Relaxed structures from a DFT study of these cases:
- a 2-atom Co cluster on bare TiN(100)
- a single Co adatom on bare TiN(100)
- a 3-atom Co cluster on bare TiN(100)
- a 4-atom Co cluster on bare TiN(100)
- a 5-atom Co cluster on bare TiN(100)
- a 6-atom Co cluster on bare TiN(100)

They can include metastable forms and reference structures, such as a clean host or a free molecule. Learned potentials proposed many of the starting structures, and made any amorphous part.

A slab (Co4N52Ti52, net moment 4.5 μB), relaxed in RPBE with the first 52 atoms held:
108
Lattice="10.77 0 0 0 10.77 0 0 0 24.9" pbc="T T F"
N 0 0 2
Ti 2.071 0.414 2
N 4.142 0.828 2
Ti 6.214 1.243 2
N 8.285 1.657 2
Ti 10.356 2.071 2
N 1.657 2.485 2
Ti 3.728 2.9 2
N 5.799 3.314 2
Ti 7.87 3.728 2
N 9.942 4.142 2
Ti 1.243 4.556 2
N 3.314 4.971 2
Ti 5.385 5.385 2
N 7.456 5.799 2
Ti 9.527 6.214 2
N 0.828 6.628 2
Ti 2.9 7.042 2
N 4.971 7.456 2
Ti 7.042 7.87 2
N 9.113 8.285 2
Ti 0.414 8.699 2
N 2.485 9.113 2
Ti 4.556 9.527 2
N 6.628 9.942 2
Ti 8.699 10.356 2
Ti 0 0 4.112
N 2.071 0.414 4.112
Ti 4.142 0.828 4.112
N 6.214 1.243 4.112
Ti 8.285 1.657 4.112
N 10.356 2.071 4.112
Ti 1.657 2.485 4.112
N 3.728 2.9 4.112
Ti 5.799 3.314 4.112
N 7.87 3.728 4.112
Ti 9.942 4.142 4.112
N 1.243 4.556 4.112
Ti 3.314 4.971 4.112
N 5.385 5.385 4.112
Ti 7.456 5.799 4.112
N 9.527 6.214 4.112
Ti 0.828 6.628 4.112
N 2.9 7.042 4.112
Ti 4.971 7.456 4.112
N 7.042 7.87 4.112
Ti 9.113 8.285 4.112
N 0.414 8.699 4.112
Ti 2.485 9.113 4.112
N 4.556 9.527 4.112
Ti 6.628 9.942 4.112
N 8.699 10.356 4.112
N 0.001 -0.001 6.273
Ti 2.071 0.417 6.264
N 4.144 0.827 6.296
Ti 6.212 1.248 6.26
N 8.285 1.656 6.27
Ti 10.353 2.066 6.26
N 1.656 2.483 6.291
Ti 3.736 2.906 6.317
N 5.801 3.312 6.31
Ti 7.862 3.73 6.255
N 9.94 4.141 6.273
Ti 1.247 4.555 6.25
N 3.307 4.97 6.31
Ti 5.374 5.383 6.335
N 7.458 5.799 6.295
Ti 9.528 6.217 6.253
N 0.827 6.63 6.291
Ti 2.907 7.04 6.319
N 4.974 7.459 6.31
Ti 7.043 7.865 6.26
N 9.114 8.286 6.273
Ti 0.418 8.702 6.267
N 2.486 9.114 6.297
Ti 4.555 9.521 6.257
N 6.631 9.943 6.274
Ti 8.705 10.355 6.262
Ti 4.153 0.793 8.337
Ti 8.305 1.646 8.297
Ti 1.606 2.459 8.333
Ti 9.935 4.133 8.293
Ti 7.516 5.809 8.342
Ti 0.77 6.633 8.334
Ti 9.112 8.299 8.299
Ti 2.47 9.149 8.339
Ti 6.647 9.96 8.297
Ti 10.764 10.763 8.302
N 3.703 2.858 8.405
Ti 5.877 3.273 8.399
N 1.201 4.547 8.412
Ti 3.213 4.951 8.449
N 5.441 5.396 8.377
N 2.861 7.072 8.406
Ti 5.032 7.523 8.399
N 2.062 0.408 8.478
N 6.234 1.232 8.464
N 10.348 2.067 8.483
N 7.887 3.717 8.464
N 9.529 6.216 8.492
N 7.06 7.887 8.465
N 0.404 8.711 8.471
N 4.571 9.54 8.471
N 8.705 10.356 8.474
Co 3.895 3.283 10.205
Co 5.103 5.327 10.183
Co 3.2 6.751 10.204
Co 3.415 4.992 11.646

A slab (Co5N52Ti52, net moment 8.4 μB), relaxed in r2SCAN+rVV10 with the first 52 atoms held:
109
Lattice="10.77 0 0 0 10.77 0 0 0 24.9" pbc="T T F"
N 0 0 2
Ti 2.071 0.414 2
N 4.142 0.828 2
Ti 6.214 1.243 2
N 8.285 1.657 2
Ti 10.356 2.071 2
N 1.657 2.485 2
Ti 3.728 2.9 2
N 5.799 3.314 2
Ti 7.87 3.728 2
N 9.942 4.142 2
Ti 1.243 4.556 2
N 3.314 4.971 2
Ti 5.385 5.385 2
N 7.456 5.799 2
Ti 9.527 6.214 2
N 0.828 6.628 2
Ti 2.9 7.042 2
N 4.971 7.456 2
Ti 7.042 7.87 2
N 9.113 8.285 2
Ti 0.414 8.699 2
N 2.485 9.113 2
Ti 4.556 9.527 2
N 6.628 9.942 2
Ti 8.699 10.356 2
Ti 0 0 4.112
N 2.071 0.414 4.112
Ti 4.142 0.828 4.112
N 6.214 1.243 4.112
Ti 8.285 1.657 4.112
N 10.356 2.071 4.112
Ti 1.657 2.485 4.112
N 3.728 2.9 4.112
Ti 5.799 3.314 4.112
N 7.87 3.728 4.112
Ti 9.942 4.142 4.112
N 1.243 4.556 4.112
Ti 3.314 4.971 4.112
N 5.385 5.385 4.112
Ti 7.456 5.799 4.112
N 9.527 6.214 4.112
Ti 0.828 6.628 4.112
N 2.9 7.042 4.112
Ti 4.971 7.456 4.112
N 7.042 7.87 4.112
Ti 9.113 8.285 4.112
N 0.414 8.699 4.112
Ti 2.485 9.113 4.112
N 4.556 9.527 4.112
Ti 6.628 9.942 4.112
N 8.699 10.356 4.112
N 10.768 0.004 6.203
Ti 2.083 0.417 6.233
Ti 6.209 1.237 6.213
Ti 10.356 2.076 6.241
Ti 3.725 2.893 6.206
N 5.799 3.313 6.235
Ti 7.874 3.726 6.212
N 9.942 4.145 6.243
Ti 1.242 4.555 6.206
N 3.315 4.97 6.233
Ti 5.388 5.385 6.21
N 7.457 5.799 6.234
Ti 9.526 6.216 6.213
N 0.83 6.627 6.244
Ti 2.901 7.046 6.207
N 4.972 7.457 6.241
Ti 7.043 7.872 6.215
Ti 0.42 8.702 6.24
Ti 8.689 10.354 6.249
N 4.145 0.83 6.264
N 8.28 1.659 6.263
N 1.656 2.492 6.258
N 9.113 8.283 6.264
N 2.488 9.108 6.251
Ti 4.544 9.532 6.251
N 6.622 9.94 6.264
Ti 10.76 0.006 8.232
N 2.068 0.447 8.237
Ti 5.792 3.331 8.228
Ti 9.93 4.179 8.238
Ti 3.322 4.978 8.223
Ti 7.453 5.788 8.228
Ti 0.839 6.586 8.239
Ti 4.995 7.406 8.233
Ti 4.162 0.885 8.341
Ti 8.235 1.703 8.305
Ti 1.684 2.555 8.31
Ti 9.094 8.227 8.309
Ti 2.494 9.038 8.331
Ti 6.618 9.932 8.283
N 8.651 10.346 8.311
N 6.208 1.265 8.366
N 10.35 2.113 8.371
N 3.735 2.916 8.371
N 7.863 3.738 8.379
N 1.247 4.567 8.38
N 5.389 5.38 8.38
N 9.521 6.205 8.384
N 2.908 7.018 8.36
N 7.041 7.846 8.37
N 0.434 8.663 8.387
N 4.582 9.489 8.404
Co 1.969 0.35 10.119
Co 9.05 10.401 10.118
Co 10.567 1.418 10.16
Co 0.438 9.381 10.202
Co 3.932 9.907 10.18

A slab (Co5N52Ti52, net moment 7.6 μB), relaxed in r2SCAN+rVV10 with the first 52 atoms held:
109
Lattice="10.77 0 0 0 10.77 0 0 0 24.9" pbc="T T F"
N 0 0 2
Ti 2.071 0.414 2
N 4.142 0.828 2
Ti 6.214 1.243 2
N 8.285 1.657 2
Ti 10.356 2.071 2
N 1.657 2.485 2
Ti 3.728 2.9 2
N 5.799 3.314 2
Ti 7.87 3.728 2
N 9.942 4.142 2
Ti 1.243 4.556 2
N 3.314 4.971 2
Ti 5.385 5.385 2
N 7.456 5.799 2
Ti 9.527 6.214 2
N 0.828 6.628 2
Ti 2.9 7.042 2
N 4.971 7.456 2
Ti 7.042 7.87 2
N 9.113 8.285 2
Ti 0.414 8.699 2
N 2.485 9.113 2
Ti 4.556 9.527 2
N 6.628 9.942 2
Ti 8.699 10.356 2
Ti 0 0 4.112
N 2.071 0.414 4.112
Ti 4.142 0.828 4.112
N 6.214 1.243 4.112
Ti 8.285 1.657 4.112
N 10.356 2.071 4.112
Ti 1.657 2.485 4.112
N 3.728 2.9 4.112
Ti 5.799 3.314 4.112
N 7.87 3.728 4.112
Ti 9.942 4.142 4.112
N 1.243 4.556 4.112
Ti 3.314 4.971 4.112
N 5.385 5.385 4.112
Ti 7.456 5.799 4.112
N 9.527 6.214 4.112
Ti 0.828 6.628 4.112
N 2.9 7.042 4.112
Ti 4.971 7.456 4.112
N 7.042 7.87 4.112
Ti 9.113 8.285 4.112
N 0.414 8.699 4.112
Ti 2.485 9.113 4.112
N 4.556 9.527 4.112
Ti 6.628 9.942 4.112
N 8.699 10.356 4.112
N 0.001 0.001 6.235
Ti 2.074 0.417 6.217
Ti 10.352 2.071 6.219
N 1.653 2.486 6.244
Ti 3.726 2.901 6.243
N 5.795 3.312 6.208
Ti 7.865 3.735 6.242
N 9.944 4.143 6.245
Ti 1.245 4.556 6.21
Ti 5.382 5.398 6.237
Ti 9.523 6.215 6.212
N 0.828 6.63 6.234
Ti 2.906 7.038 6.21
N 9.113 8.286 6.243
Ti 0.414 8.702 6.217
N 2.486 9.113 6.237
Ti 4.564 9.523 6.216
Ti 8.695 10.357 6.221
N 4.14 0.824 6.267
Ti 6.217 1.231 6.254
N 8.288 1.657 6.268
N 3.306 4.969 6.261
N 7.463 5.801 6.256
N 4.968 7.459 6.268
Ti 7.035 7.858 6.255
N 6.63 9.936 6.269
Ti 1.622 2.474 8.244
Ti 5.793 3.302 8.242
Ti 9.985 4.151 8.246
N 5.351 5.382 8.238
Ti 0.821 6.637 8.23
Ti 9.165 8.311 8.239
Ti 2.466 9.106 8.234
Ti 0.011 10.766 8.234
Ti 4.093 0.78 8.309
N 6.224 1.197 8.312
Ti 8.344 1.64 8.313
Ti 3.243 4.995 8.316
Ti 7.534 5.807 8.339
Ti 6.638 9.93 8.298
N 2.062 0.407 8.388
N 10.364 2.066 8.393
N 3.689 2.894 8.383
N 7.904 3.747 8.396
N 1.234 4.561 8.391
N 9.549 6.221 8.368
N 2.884 7.049 8.379
Ti 4.912 7.474 8.353
N 7.082 7.897 8.408
N 0.42 8.702 8.393
N 4.533 9.523 8.368
N 8.723 10.356 8.378
Co 6.167 1.573 10.125
Co 5.454 5.295 10.121
Co 4.393 3.114 10.17
Co 7.182 3.742 10.209
Co 6.655 7.274 10.177

A slab (Co5N52Ti52, net moment 7.8 μB), relaxed in r2SCAN+rVV10 with the first 52 atoms held:
109
Lattice="10.77 0 0 0 10.77 0 0 0 24.9" pbc="T T F"
N 0 0 2
Ti 2.071 0.414 2
N 4.142 0.828 2
Ti 6.214 1.243 2
N 8.285 1.657 2
Ti 10.356 2.071 2
N 1.657 2.485 2
Ti 3.728 2.9 2
N 5.799 3.314 2
Ti 7.87 3.728 2
N 9.942 4.142 2
Ti 1.243 4.556 2
N 3.314 4.971 2
Ti 5.385 5.385 2
N 7.456 5.799 2
Ti 9.527 6.214 2
N 0.828 6.628 2
Ti 2.9 7.042 2
N 4.971 7.456 2
Ti 7.042 7.87 2
N 9.113 8.285 2
Ti 0.414 8.699 2
N 2.485 9.113 2
Ti 4.556 9.527 2
N 6.628 9.942 2
Ti 8.699 10.356 2
Ti 0 0 4.112
N 2.071 0.414 4.112
Ti 4.142 0.828 4.112
N 6.214 1.243 4.112
Ti 8.285 1.657 4.112
N 10.356 2.071 4.112
Ti 1.657 2.485 4.112
N 3.728 2.9 4.112
Ti 5.799 3.314 4.112
N 7.87 3.728 4.112
Ti 9.942 4.142 4.112
N 1.243 4.556 4.112
Ti 3.314 4.971 4.112
N 5.385 5.385 4.112
Ti 7.456 5.799 4.112
N 9.527 6.214 4.112
Ti 0.828 6.628 4.112
N 2.9 7.042 4.112
Ti 4.971 7.456 4.112
N 7.042 7.87 4.112
Ti 9.113 8.285 4.112
N 0.414 8.699 4.112
Ti 2.485 9.113 4.112
N 4.556 9.527 4.112
Ti 6.628 9.942 4.112
N 8.699 10.356 4.112
N 0 0 6.223
Ti 6.218 1.243 6.213
Ti 3.725 2.899 6.221
N 5.798 3.315 6.24
Ti 7.873 3.729 6.22
Ti 1.244 4.548 6.214
N 3.315 4.972 6.239
Ti 5.385 5.385 6.224
N 7.455 5.798 6.239
Ti 9.526 6.222 6.214
Ti 2.897 7.041 6.22
N 4.972 7.455 6.24
Ti 7.045 7.871 6.221
Ti 4.552 9.527 6.213
Ti 2.078 0.422 6.254
N 4.148 0.83 6.258
N 8.282 1.66 6.27
Ti 10.357 2.078 6.254
N 1.66 2.489 6.27
N 9.94 4.149 6.259
N 0.83 6.621 6.259
N 9.11 8.281 6.27
Ti 0.413 8.692 6.254
N 2.488 9.11 6.27
N 6.622 9.94 6.258
Ti 8.692 10.348 6.254
Ti 5.793 3.327 8.238
Ti 3.327 4.981 8.238
Ti 7.443 5.789 8.238
Ti 4.977 7.443 8.238
Ti 0 0 8.265
N 2.109 0.419 8.291
Ti 4.177 0.844 8.275
Ti 8.234 1.691 8.334
N 10.346 2.107 8.29
Ti 9.931 4.175 8.275
Ti 0.839 6.595 8.275
N 0.424 8.663 8.291
Ti 2.536 9.079 8.334
Ti 6.593 9.926 8.276
N 8.661 10.351 8.291
N 6.207 1.252 8.39
Ti 1.69 2.534 8.363
N 3.74 2.915 8.377
N 7.86 3.737 8.387
N 1.253 4.566 8.381
N 5.385 5.385 8.388
N 9.518 6.204 8.381
N 2.91 7.032 8.387
N 7.03 7.855 8.377
Ti 9.081 8.236 8.363
N 4.563 9.518 8.39
Co 1.677 0.381 10.115
Co 10.471 1.694 10.114
Co 0.298 9.077 10.114
Co 9.091 10.39 10.115
Co -0.001 0 11.614

A slab (Co5N52Ti52, net moment 6 μB), relaxed in r2SCAN+rVV10 with the first 52 atoms held:
109
Lattice="10.77 0 0 0 10.77 0 0 0 24.9" pbc="T T F"
N 0 0 2
Ti 2.071 0.414 2
N 4.142 0.828 2
Ti 6.214 1.243 2
N 8.285 1.657 2
Ti 10.356 2.071 2
N 1.657 2.485 2
Ti 3.728 2.9 2
N 5.799 3.314 2
Ti 7.87 3.728 2
N 9.942 4.142 2
Ti 1.243 4.556 2
N 3.314 4.971 2
Ti 5.385 5.385 2
N 7.456 5.799 2
Ti 9.527 6.214 2
N 0.828 6.628 2
Ti 2.9 7.042 2
N 4.971 7.456 2
Ti 7.042 7.87 2
N 9.113 8.285 2
Ti 0.414 8.699 2
N 2.485 9.113 2
Ti 4.556 9.527 2
N 6.628 9.942 2
Ti 8.699 10.356 2
Ti 0 0 4.112
N 2.071 0.414 4.112
Ti 4.142 0.828 4.112
N 6.214 1.243 4.112
Ti 8.285 1.657 4.112
N 10.356 2.071 4.112
Ti 1.657 2.485 4.112
N 3.728 2.9 4.112
Ti 5.799 3.314 4.112
N 7.87 3.728 4.112
Ti 9.942 4.142 4.112
N 1.243 4.556 4.112
Ti 3.314 4.971 4.112
N 5.385 5.385 4.112
Ti 7.456 5.799 4.112
N 9.527 6.214 4.112
Ti 0.828 6.628 4.112
N 2.9 7.042 4.112
Ti 4.971 7.456 4.112
N 7.042 7.87 4.112
Ti 9.113 8.285 4.112
N 0.414 8.699 4.112
Ti 2.485 9.113 4.112
N 4.556 9.527 4.112
Ti 6.628 9.942 4.112
N 8.699 10.356 4.112
Ti 2.072 0.407 6.213
N 4.144 0.829 6.239
Ti 6.213 1.243 6.222
N 8.283 1.656 6.239
Ti 10.355 2.078 6.213
Ti 3.726 2.901 6.219
N 5.8 3.312 6.239
Ti 7.872 3.73 6.219
Ti 5.378 5.384 6.213
N 0.829 6.628 6.223
Ti 7.049 7.871 6.213
Ti 4.555 9.525 6.219
N 6.627 9.943 6.239
Ti 8.701 10.354 6.219
N 10.768 0.007 6.256
N 1.659 2.479 6.256
N 9.938 4.139 6.27
Ti 1.246 4.548 6.253
N 3.318 4.968 6.27
N 7.45 5.797 6.256
Ti 9.519 6.21 6.253
Ti 2.908 7.045 6.253
N 4.978 7.458 6.256
N 9.109 8.288 6.27
Ti 0.411 8.707 6.253
N 2.489 9.117 6.27
Ti 4.156 0.837 8.238
Ti 8.271 1.648 8.238
Ti 5.808 3.3 8.238
Ti 6.619 9.956 8.237
Ti 10.755 0.038 8.271
Ti 1.671 2.447 8.271
Ti 9.906 4.09 8.343
N 1.252 4.51 8.296
Ti 3.366 4.935 8.343
Ti 7.418 5.785 8.271
N 9.481 6.205 8.296
Ti 0.829 6.628 8.268
N 2.946 7.051 8.296
Ti 5.009 7.471 8.271
Ti 9.061 8.321 8.343
N 0.405 8.745 8.296
Ti 2.521 9.165 8.343
N 2.081 0.422 8.385
N 6.213 1.243 8.388
N 10.346 2.063 8.385
N 3.742 2.887 8.382
N 7.858 3.714 8.382
N 5.393 5.375 8.385
N 7.034 7.881 8.385
N 4.569 9.541 8.382
N 8.685 10.368 8.382
Co 1.158 4.984 10.094
Co 9.955 6.298 10.093
Co 2.471 6.957 10.094
Co 0.499 8.271 10.094
Co 0.828 6.628 11.66

A slab (Co5N52Ti52, net moment 6.4 μB), relaxed in RPBE with the first 52 atoms held:
109
Lattice="10.77 0 0 0 10.77 0 0 0 24.9" pbc="T T F"
N 0 0 2
Ti 2.071 0.414 2
N 4.142 0.828 2
Ti 6.214 1.243 2
N 8.285 1.657 2
Ti 10.356 2.071 2
N 1.657 2.485 2
Ti 3.728 2.9 2
N 5.799 3.314 2
Ti 7.87 3.728 2
N 9.942 4.142 2
Ti 1.243 4.556 2
N 3.314 4.971 2
Ti 5.385 5.385 2
N 7.456 5.799 2
Ti 9.527 6.214 2
N 0.828 6.628 2
Ti 2.9 7.042 2
N 4.971 7.456 2
Ti 7.042 7.87 2
N 9.113 8.285 2
Ti 0.414 8.699 2
N 2.485 9.113 2
Ti 4.556 9.527 2
N 6.628 9.942 2
Ti 8.699 10.356 2
Ti 0 0 4.112
N 2.071 0.414 4.112
Ti 4.142 0.828 4.112
N 6.214 1.243 4.112
Ti 8.285 1.657 4.112
N 10.356 2.071 4.112
Ti 1.657 2.485 4.112
N 3.728 2.9 4.112
Ti 5.799 3.314 4.112
N 7.87 3.728 4.112
Ti 9.942 4.142 4.112
N 1.243 4.556 4.112
Ti 3.314 4.971 4.112
N 5.385 5.385 4.112
Ti 7.456 5.799 4.112
N 9.527 6.214 4.112
Ti 0.828 6.628 4.112
N 2.9 7.042 4.112
Ti 4.971 7.456 4.112
N 7.042 7.87 4.112
Ti 9.113 8.285 4.112
N 0.414 8.699 4.112
Ti 2.485 9.113 4.112
N 4.556 9.527 4.112
Ti 6.628 9.942 4.112
N 8.699 10.356 4.112
N 0 0.001 6.273
Ti 2.07 0.418 6.261
N 4.139 0.824 6.303
Ti 6.215 1.236 6.302
N 8.288 1.656 6.307
Ti 10.355 2.071 6.261
N 1.655 2.486 6.287
Ti 3.725 2.901 6.3
N 5.798 3.309 6.258
Ti 7.87 3.731 6.287
N 9.943 4.142 6.287
Ti 1.243 4.554 6.255
N 3.308 4.97 6.295
Ti 5.386 5.397 6.273
N 7.463 5.802 6.3
Ti 9.524 6.215 6.253
N 0.829 6.629 6.27
Ti 2.906 7.038 6.25
N 4.969 7.461 6.31
Ti 7.036 7.861 6.307
N 9.112 8.286 6.28
Ti 0.411 8.701 6.26
N 2.484 9.113 6.274
Ti 4.564 9.524 6.258
N 6.629 9.936 6.306
Ti 8.695 10.357 6.266
Ti 1.627 2.479 8.321
Ti 5.794 3.309 8.334
Ti 9.981 4.151 8.321
N 5.355 5.384 8.31
Ti 0.822 6.636 8.293
Ti 9.161 8.308 8.308
Ti 2.464 9.105 8.298
Ti 0.014 10.765 8.3
Ti 4.086 0.772 8.361
N 6.221 1.196 8.396
Ti 8.352 1.629 8.377
Ti 3.242 5 8.366
Ti 7.533 5.817 8.414
Ti 4.914 7.481 8.429
Ti 6.637 9.931 8.365
N 2.06 0.405 8.477
N 10.364 2.064 8.482
N 3.685 2.895 8.486
N 7.916 3.741 8.465
N 1.233 4.565 8.478
N 9.553 6.221 8.45
N 2.882 7.052 8.467
N 7.079 7.899 8.487
N 0.42 8.701 8.478
N 4.531 9.525 8.457
N 8.721 10.353 8.469
Co 6.161 1.66 10.194
Co 5.508 5.269 10.185
Co 4.353 3.145 10.268
Co 7.251 3.722 10.278
Co 6.639 7.3 10.252

A slab (Co5N52Ti52, net moment 5.8 μB), relaxed in RPBE with the first 52 atoms held:
109
Lattice="10.77 0 0 0 10.77 0 0 0 24.9" pbc="T T F"
N 0 0 2
Ti 2.071 0.414 2
N 4.142 0.828 2
Ti 6.214 1.243 2
N 8.285 1.657 2
Ti 10.356 2.071 2
N 1.657 2.485 2
Ti 3.728 2.9 2
N 5.799 3.314 2
Ti 7.87 3.728 2
N 9.942 4.142 2
Ti 1.243 4.556 2
N 3.314 4.971 2
Ti 5.385 5.385 2
N 7.456 5.799 2
Ti 9.527 6.214 2
N 0.828 6.628 2
Ti 2.9 7.042 2
N 4.971 7.456 2
Ti 7.042 7.87 2
N 9.113 8.285 2
Ti 0.414 8.699 2
N 2.485 9.113 2
Ti 4.556 9.527 2
N 6.628 9.942 2
Ti 8.699 10.356 2
Ti 0 0 4.112
N 2.071 0.414 4.112
Ti 4.142 0.828 4.112
N 6.214 1.243 4.112
Ti 8.285 1.657 4.112
N 10.356 2.071 4.112
Ti 1.657 2.485 4.112
N 3.728 2.9 4.112
Ti 5.799 3.314 4.112
N 7.87 3.728 4.112
Ti 9.942 4.142 4.112
N 1.243 4.556 4.112
Ti 3.314 4.971 4.112
N 5.385 5.385 4.112
Ti 7.456 5.799 4.112
N 9.527 6.214 4.112
Ti 0.828 6.628 4.112
N 2.9 7.042 4.112
Ti 4.971 7.456 4.112
N 7.042 7.87 4.112
Ti 9.113 8.285 4.112
N 0.414 8.699 4.112
Ti 2.485 9.113 4.112
N 4.556 9.527 4.112
Ti 6.628 9.942 4.112
N 8.699 10.356 4.112
N 0 0 6.273
Ti 2.077 0.416 6.302
N 4.147 0.83 6.298
Ti 6.218 1.243 6.255
N 8.281 1.66 6.309
Ti 10.353 2.077 6.302
N 1.66 2.489 6.308
Ti 3.729 2.899 6.262
N 5.799 3.315 6.275
Ti 7.871 3.729 6.263
N 9.94 4.147 6.298
Ti 1.243 4.552 6.254
N 3.315 4.971 6.275
Ti 5.385 5.385 6.266
N 7.455 5.799 6.275
Ti 9.527 6.218 6.254
N 0.83 6.623 6.298
Ti 2.899 7.041 6.263
N 4.971 7.455 6.275
Ti 7.041 7.871 6.262
N 9.11 8.281 6.308
Ti 0.417 8.693 6.302
N 2.489 9.11 6.309
Ti 4.552 9.527 6.255
N 6.623 9.94 6.298
Ti 8.693 10.354 6.302
Ti 4.178 0.841 8.344
Ti 5.789 3.328 8.302
Ti 9.929 4.178 8.344
Ti 3.327 4.981 8.302
Ti 7.443 5.788 8.302
Ti 0.841 6.593 8.344
Ti 4.981 7.442 8.302
Ti 6.592 9.929 8.344
Ti 0 0 8.365
N 2.114 0.423 8.375
Ti 8.227 1.697 8.398
N 10.348 2.114 8.375
Ti 1.697 2.543 8.397
Ti 9.073 8.227 8.397
N 0.422 8.656 8.374
Ti 2.543 9.073 8.398
N 8.656 10.347 8.375
N 6.205 1.253 8.476
N 3.741 2.914 8.471
N 7.856 3.74 8.472
N 1.253 4.565 8.475
N 5.385 5.385 8.477
N 9.517 6.205 8.475
N 2.914 7.03 8.472
N 7.029 7.856 8.471
N 4.565 9.517 8.476
Co 1.68 0.335 10.201
Co 10.431 1.68 10.201
Co 0.341 9.09 10.2
Co 9.09 10.435 10.2
Co 0 0.001 11.767

A slab (Co6N52Ti52, net moment 8.5 μB), relaxed in r2SCAN+rVV10 with the first 52 atoms held:
110
Lattice="10.77 0 0 0 10.77 0 0 0 24.9" pbc="T T F"
N 0 0 2
Ti 2.071 0.414 2
N 4.142 0.828 2
Ti 6.214 1.243 2
N 8.285 1.657 2
Ti 10.356 2.071 2
N 1.657 2.485 2
Ti 3.728 2.9 2
N 5.799 3.314 2
Ti 7.87 3.728 2
N 9.942 4.142 2
Ti 1.243 4.556 2
N 3.314 4.971 2
Ti 5.385 5.385 2
N 7.456 5.799 2
Ti 9.527 6.214 2
N 0.828 6.628 2
Ti 2.9 7.042 2
N 4.971 7.456 2
Ti 7.042 7.87 2
N 9.113 8.285 2
Ti 0.414 8.699 2
N 2.485 9.113 2
Ti 4.556 9.527 2
N 6.628 9.942 2
Ti 8.699 10.356 2
Ti 0 0 4.112
N 2.071 0.414 4.112
Ti 4.142 0.828 4.112
N 6.214 1.243 4.112
Ti 8.285 1.657 4.112
N 10.356 2.071 4.112
Ti 1.657 2.485 4.112
N 3.728 2.9 4.112
Ti 5.799 3.314 4.112
N 7.87 3.728 4.112
Ti 9.942 4.142 4.112
N 1.243 4.556 4.112
Ti 3.314 4.971 4.112
N 5.385 5.385 4.112
Ti 7.456 5.799 4.112
N 9.527 6.214 4.112
Ti 0.828 6.628 4.112
N 2.9 7.042 4.112
Ti 4.971 7.456 4.112
N 7.042 7.87 4.112
Ti 9.113 8.285 4.112
N 0.414 8.699 4.112
Ti 2.485 9.113 4.112
N 4.556 9.527 4.112
Ti 6.628 9.942 4.112
N 8.699 10.356 4.112
N 4.139 0.824 6.211
Ti 6.226 1.235 6.21
Ti 10.356 2.071 6.214
Ti 3.716 2.907 6.21
N 5.803 3.319 6.211
N 9.944 4.144 6.246
Ti 1.243 4.556 6.217
Ti 9.521 6.212 6.224
N 0.826 6.628 6.241
Ti 2.901 7.047 6.217
Ti 7.041 7.865 6.217
N 9.115 8.284 6.241
Ti 0.421 8.701 6.224
Ti 4.556 9.523 6.25
Ti 8.698 10.357 6.217
N 10.768 10.769 6.246
Ti 2.066 0.413 6.25
N 8.292 1.657 6.265
N 1.65 2.486 6.265
Ti 7.876 3.729 6.25
N 3.31 4.979 6.266
Ti 5.385 5.389 6.25
N 7.457 5.798 6.269
N 4.971 7.456 6.256
N 2.484 9.114 6.269
N 6.632 9.934 6.266
N 6.222 1.237 8.243
N 3.719 2.906 8.243
Ti 9.972 4.154 8.249
Ti 0.814 6.63 8.243
Ti 9.127 8.283 8.243
Ti 10.74 10.758 8.249
Ti 4.148 0.833 8.261
Ti 8.326 1.632 8.327
Ti 1.615 2.51 8.327
Ti 5.793 3.309 8.26
Ti 3.26 5 8.33
Ti 7.496 5.843 8.319
Ti 4.971 7.456 8.257
Ti 2.446 9.069 8.319
Ti 6.682 9.913 8.33
N 2.035 0.407 8.38
N 10.356 2.071 8.386
N 7.907 3.735 8.379
N 1.238 4.564 8.393
N 5.379 5.415 8.371
N 9.534 6.219 8.394
N 2.885 7.043 8.389
N 7.056 7.87 8.39
N 0.407 8.693 8.394
N 4.562 9.497 8.371
N 8.704 10.348 8.393
Co 5.935 1.409 10.138
Co 4.005 2.734 10.138
Co 2.658 0.736 10.162
Co 7.284 3.407 10.162
Co 5.305 4.755 10.153
Co 4.637 10.157 10.153
